Relaxed structures: Pm-3m LaPd3(100) on P63/mmc Ru(10-10)

2 cells of LaPd3(100) on 3 of Ru(10-10), with [010] along [0001]; the film is strained by +2.0% and −3.2% in the plane and +0.9% along its normal. The learned potential PET-MAD placed the film on the substrate, for up to three pairs of terminations. DFT then relaxed up to 6 Å on each side of the interface, with the rest of the substrate held and the rest of the film rigid, and the same atoms of each slab alone.

The interface (6 La, 18 Pd and 30 Ru atoms), relaxed in r2SCAN+rVV10:
54
Lattice="0 4.2669 0 -8.0975 0 0 0 0 35.84" pbc="T T F"
Ru -8.097 3.196 6.591
Ru -5.397 3.196 6.591
Ru -2.698 3.196 6.591
Ru -6.746 1.063 7.253
Ru -4.047 1.063 7.253
Ru -1.348 1.063 7.253
Ru -6.749 3.199 8.776
Ru -4.05 3.199 8.776
Ru -1.35 3.199 8.776
Ru -5.399 1.065 9.546
Ru -2.699 1.065 9.546
Ru 0 1.065 9.546
Ru -5.399 3.2 11.13
Ru -2.7 3.2 11.13
Ru -0.001 3.2 11.13
Ru -6.75 1.066 11.894
Ru -4.047 1.066 11.894
Ru -1.35 1.066 11.879
Ru -6.753 3.199 13.469
Ru -4.045 3.199 13.47
Ru -1.351 3.199 13.452
Ru -5.399 1.066 14.231
Ru -2.698 1.066 14.226
Ru -0.003 1.067 14.226
Ru -2.685 3.2 15.737
Ru -0.015 3.201 15.737
Ru -5.399 3.2 15.787
Ru -6.717 1.066 16.493
Ru -4.08 1.066 16.493
Ru -1.35 1.064 16.568
La -7.419 3.199 18.713
La -3.376 3.2 18.712
Pd -5.398 1.067 18.968
Pd -1.349 1.066 19.167
Pd -5.398 3.2 20.925
Pd -7.377 1.066 20.962
Pd -3.418 1.067 20.961
Pd -1.349 3.2 20.97
Pd -1.349 1.066 23.036
Pd -5.397 1.066 23.059
La -7.414 3.199 23.056
La -3.382 3.2 23.056
Pd -7.421 1.067 25.124
Pd -3.372 1.067 25.124
Pd -5.398 3.199 25.126
Pd -1.349 3.199 25.126
Pd -5.399 1.066 27.197
Pd -1.35 1.066 27.197
La -7.422 3.201 27.302
La -3.373 3.201 27.302
Pd -7.425 1.065 29.232
Pd -3.376 1.065 29.232
Pd -5.4 3.197 29.251
Pd -1.351 3.197 29.251

The strained slab of Pm-3m LaPd3(100) alone (6 La and 18 Pd atoms), relaxed in r2SCAN+rVV10:
24
Lattice="0 4.2669 0 -8.0975 0 0 0 0 24" pbc="T T F"
La -7.422 3.203 6.775
La -3.373 3.203 6.775
Pd -5.397 1.068 7.176
Pd -1.349 1.068 7.176
Pd -7.422 1.069 9.007
Pd -3.373 1.069 9.007
Pd -5.397 3.202 8.966
Pd -1.349 3.202 8.966
Pd -5.397 1.069 11.089
Pd -1.348 1.069 11.089
La -7.422 3.203 11.099
La -3.373 3.203 11.099
Pd -7.421 1.07 13.157
Pd -3.372 1.07 13.157
Pd -5.397 3.202 13.159
Pd -1.349 3.202 13.159
Pd -5.399 1.069 15.23
Pd -1.35 1.069 15.23
La -7.421 3.204 15.335
La -3.372 3.204 15.335
Pd -7.424 1.068 17.265
Pd -3.375 1.068 17.265
Pd -5.4 3.2 17.284
Pd -1.351 3.2 17.284

The interface (6 La, 18 Pd and 30 Ru atoms), relaxed in r2SCAN+rVV10:
54
Lattice="0 4.2669 0 -8.0975 0 0 0 0 35.84" pbc="T T F"
Ru -8.097 3.196 6.601
Ru -5.397 3.196 6.601
Ru -2.698 3.196 6.601
Ru -6.746 1.063 7.262
Ru -4.047 1.063 7.262
Ru -1.348 1.063 7.262
Ru -6.749 3.199 8.786
Ru -4.05 3.199 8.786
Ru -1.35 3.199 8.786
Ru -5.399 1.065 9.556
Ru -2.699 1.065 9.556
Ru 0 1.065 9.556
Ru -5.399 3.2 11.14
Ru -2.7 3.2 11.14
Ru -0.001 3.2 11.14
Ru -6.748 1.065 11.921
Ru -4.056 1.065 11.904
Ru -1.343 1.065 11.904
Ru -6.748 3.198 13.51
Ru -4.063 3.198 13.466
Ru -1.334 3.198 13.466
Ru -2.698 1.064 14.188
Ru -5.391 1.064 14.268
Ru -0.006 1.064 14.27
Ru -2.699 3.198 15.695
Ru -8.088 3.196 15.797
Ru -5.406 3.196 15.795
Ru -3.97 1.065 16.512
Ru -1.427 1.065 16.514
Ru -6.746 1.06 16.569
Pd -6.741 3.186 18.224
Pd -2.682 3.195 18.281
Pd -5.021 1.047 18.768
Pd -0.363 1.047 18.768
Pd -2.689 1.043 20.552
La -4.714 3.176 20.659
La -0.661 3.176 20.662
Pd -6.737 1.041 20.952
Pd -4.645 1.041 22.799
Pd -0.731 1.041 22.8
Pd -6.736 3.174 22.835
Pd -2.688 3.175 22.755
Pd -6.736 1.041 24.894
Pd -2.688 1.041 24.894
La -4.712 3.174 24.883
La -0.664 3.174 24.883
Pd -4.708 1.039 27.008
Pd -0.66 1.039 27.008
Pd -6.734 3.171 27.045
Pd -2.685 3.171 27.045
Pd -6.735 1.036 28.87
Pd -2.686 1.036 28.87
La -4.713 3.176 29.256
La -0.664 3.176 29.256

The strained slab of Pm-3m LaPd3(100) alone (6 La and 18 Pd atoms), relaxed in r2SCAN+rVV10:
24
Lattice="0 4.2669 0 -8.0975 0 0 0 0 24" pbc="T T F"
Pd -4.708 1.029 6.741
Pd -0.661 1.029 6.741
Pd -6.734 3.163 6.714
Pd -2.685 3.163 6.714
La -4.709 3.163 8.692
La -0.66 3.163 8.693
Pd -6.733 1.03 8.784
Pd -2.684 1.03 8.785
Pd -4.708 1.031 10.855
Pd -0.659 1.031 10.856
Pd -6.733 3.164 10.851
Pd -2.684 3.164 10.852
Pd -6.732 1.032 12.926
Pd -2.683 1.032 12.926
La -4.708 3.165 12.914
La -0.659 3.165 12.914
Pd -4.704 1.03 15.039
Pd -0.655 1.03 15.039
Pd -6.729 3.162 15.077
Pd -2.681 3.162 15.077
Pd -6.731 1.027 16.902
Pd -2.682 1.027 16.902
La -4.708 3.167 17.288
La -0.659 3.167 17.288
